Relaxed structures: Cmcm ZrSi2(021) on P6422 TaSi2(0001)

5 cells of ZrSi2(021) on 8 of TaSi2(0001), with [5-12] along [5-4-10]; the film is strained by +3.6% and −0.1% in the plane and −1.0% along its normal. The learned potential PET-MAD placed the film on the substrate, for up to three pairs of terminations. DFT then relaxed up to 6 Å on each side of the interface, with the rest of the substrate held and the rest of the film rigid, and the same atoms of each slab alone.

The strained slab of Cmcm ZrSi2(021) alone (80 Si and 40 Zr atoms), relaxed in r2SCAN+rVV10:
120
Lattice="-2.3836 12.3856 0 -11.918 -4.1285 0 0 0 25.6" pbc="T T F"
Si -11.803 0.5 6.771
Si -1.792 1.326 6.771
Si -9.896 3.803 6.771
Si -7.989 7.105 6.771
Si -6.082 10.408 6.771
Si -8.503 -1.405 7.199
Si -6.596 1.898 7.199
Si -4.689 5.201 7.199
Si -12.794 7.678 7.199
Si -2.783 8.503 7.199
Zr -4.271 0.555 7.836
Zr -12.376 3.032 7.836
Zr -2.364 3.858 7.836
Zr -10.469 6.335 7.836
Zr -8.562 9.638 7.836
Zr -11.262 -2.014 8.023
Zr -9.356 1.288 8.023
Zr -7.449 4.591 8.023
Zr -5.542 7.894 8.023
Zr -3.635 11.197 8.023
Si -6.944 -0.103 8.624
Si -5.037 3.199 8.624
Si -13.141 5.677 8.624
Si -3.13 6.502 8.624
Si -11.234 8.979 8.624
Si -11.983 0.604 9.075
Si -1.972 1.429 9.075
Si -10.077 3.907 9.075
Si -8.17 7.21 9.075
Si -6.263 10.512 9.075
Si -10.078 -0.496 9.981
Si -0.067 0.33 9.981
Si -8.172 2.807 9.981
Si -6.265 6.11 9.981
Si -4.358 9.412 9.981
Si -7.163 -2.179 10.389
Si -5.256 1.123 10.389
Si -13.361 3.601 10.389
Si -3.35 4.426 10.389
Si -11.454 6.903 10.389
Zr -2.885 -0.246 11.042
Zr -10.989 2.231 11.042
Zr -0.978 3.057 11.042
Zr -9.082 5.534 11.042
Zr -7.175 8.837 11.042
Zr -9.775 -2.873 11.323
Zr -7.868 0.43 11.323
Zr -5.962 3.733 11.323
Zr -4.055 7.036 11.323
Zr -2.148 10.338 11.323
Si -5.498 -0.938 11.984
Si -3.591 2.365 11.984
Si -11.695 4.842 11.984
Si -1.684 5.668 11.984
Si -9.789 8.145 11.984
Si -10.644 -0.17 12.337
Si -0.633 0.656 12.337
Si -8.738 3.133 12.337
Si -6.831 6.436 12.337
Si -4.924 9.739 12.337
Si -8.724 -1.277 13.274
Si -6.817 2.025 13.274
Si -4.91 5.328 13.274
Si -13.015 7.805 13.274
Si -3.003 8.631 13.274
Si -3.856 0.312 13.624
Si -11.96 2.789 13.624
Si -1.949 3.615 13.624
Si -10.054 6.092 13.624
Si -8.147 9.395 13.624
Zr -11.5 -1.88 14.277
Zr -9.593 1.423 14.277
Zr -7.686 4.725 14.277
Zr -5.779 8.028 14.277
Zr -3.873 11.331 14.277
Zr -6.469 -0.378 14.54
Zr -4.562 2.925 14.54
Zr -12.667 5.402 14.54
Zr -2.655 6.228 14.54
Zr -10.76 8.705 14.54
Si -12.216 0.739 15.192
Si -2.205 1.565 15.192
Si -10.31 4.042 15.192
Si -8.403 7.344 15.192
Si -6.496 10.647 15.192
Si -9.277 -0.96 15.628
Si -7.37 2.342 15.628
Si -5.463 5.645 15.628
Si -13.568 8.122 15.628
Si -3.557 8.948 15.628
Si -7.355 -2.069 16.525
Si -5.448 1.234 16.525
Si -3.541 4.537 16.525
Si -11.645 7.014 16.525
Si -1.634 7.839 16.525
Si -12.419 -1.352 16.935
Si -2.408 -0.526 16.935
Si -10.512 1.951 16.935
Si -8.605 5.254 16.935
Si -6.698 8.556 16.935
Zr -10.02 -2.736 17.602
Zr -8.113 0.567 17.602
Zr -6.206 3.87 17.602
Zr -4.3 7.173 17.602
Zr -2.393 10.476 17.602
Zr -5.057 -1.193 17.779
Zr -3.15 2.11 17.779
Zr -11.254 4.587 17.779
Zr -1.243 5.413 17.779
Zr -9.347 7.89 17.779
Si -10.851 -0.05 18.344
Si -0.839 0.776 18.344
Si -8.944 3.253 18.344
Si -7.037 6.556 18.344
Si -5.13 9.858 18.344
Si -7.522 -1.969 18.835
Si -5.615 1.333 18.835
Si -3.708 4.636 18.835
Si -11.812 7.113 18.835
Si -1.801 7.939 18.835
